Relaxed crystal structures

LaHg (Pm-3m), relaxed in r2SCAN:
{"group": "Pm-3m", "cell": {"a": 3.896}, "sites": [["La", "1a", 0, 0, 0], ["Hg", "1b", 0.5, 0.5, 0.5]]}

Ti3Hg (Pm-3n), relaxed in r2SCAN:
{"group": "Pm-3n", "cell": {"a": 5.169}, "sites": [["Hg", "2a", 0, 0, 0], ["Ti", "6c", 0.25, 0, 0.5]]}

Y2Hg (Pnma), relaxed in r2SCAN:
{"group": "Pnma", "cell": {"a": 7.105, "b": 5.106, "c": 9.157}, "sites": [["Y", "4c", 0.0138, 0.25, 0.6913], ["Y", "4c", 0.1694, 0.25, 0.0786], ["Hg", "4c", 0.2416, 0.25, 0.4022]]}

Y3Hg2 (P4/mbm), relaxed in r2SCAN:
{"group": "P4/mbm", "cell": {"a": 8.399, "c": 3.87}, "sites": [["Y", "2a", 0, 0, 0], ["Y", "4h", 0.166, 0.666, 0.5], ["Hg", "4g", 0.3671, 0.8671, 0]]}

LaHg (Pm-3m), relaxed in PBEsol:
{"group": "Pm-3m", "cell": {"a": 3.839}, "sites": [["La", "1a", 0, 0, 0], ["Hg", "1b", 0.5, 0.5, 0.5]]}

LaHg (Cmcm), relaxed in r2SCAN:
{"group": "Cmcm", "cell": {"a": 3.974, "b": 12.363, "c": 4.965}, "sites": [["La", "4c", 0, 0.1452, 0.25], ["Hg", "4c", 0, 0.4213, 0.25]]}
